Relaxed surfaces of MgSiN2 (Pna21)

Miller indices refer to the conventional cell with roughly a = 5.3 Å, b = 6.5 Å, c = 5.0 Å. A slab's termination, or an adsorbate's site, needn't be the most stable one. Unless it was free, the lattice is the bulk crystal's, which may come from another functional.

A (100) slab (12 Mg, 24 N and 12 Si atoms), relaxed in r2SCAN with the first 22 atoms held:
48
Lattice="4.985 0 0 0 6.4532 0 0 0 28.6537" pbc="T T F"
Si 0.065 0.81 10.742
Mg 0.003 4.019 10.819
N 2.111 4.231 10.95
N 4.604 1.005 12.432
Mg 2.495 0.792 12.563
Si 2.557 4.036 12.639
N 4.287 3.842 12.754
N 1.795 2.612 13.264
Si 0.065 2.417 13.378
Mg 0.003 5.661 13.455
N 2.111 5.449 13.586
N 4.604 2.222 15.068
Mg 2.495 2.434 15.199
Si 2.557 5.644 15.275
N 4.287 5.838 15.39
N 1.795 0.615 15.9
Si 0.065 0.81 16.015
Mg 0.003 4.019 16.091
N 2.111 4.231 16.222
N 4.604 1.005 17.704
Mg 2.495 0.792 17.835
Si 2.557 4.036 17.911
N 4.587 0.949 7.213
Mg 2.577 0.821 7.254
N 4.29 3.84 7.563
Si 2.672 3.968 7.77
N 1.783 2.582 7.992
Si 0.022 2.325 8.061
Mg 0.007 5.682 8.103
N 2.094 5.465 8.308
N 4.63 2.236 9.829
Mg 2.508 2.383 9.996
Si 2.575 5.657 10.034
N 4.293 5.834 10.122
N 1.795 0.601 10.647
N 4.287 3.827 18.007
N 1.8 2.607 18.532
Si 0.083 2.431 18.62
Mg 0.016 5.609 18.657
N 2.137 5.463 18.825
N 4.587 2.238 20.345
Mg 2.5 2.455 20.551
Si 2.515 5.551 20.593
N 4.275 5.809 20.661
Si 0.18 0.742 20.883
N 1.797 0.614 21.091
Mg 0.084 4.048 21.4
N 2.095 4.175 21.441
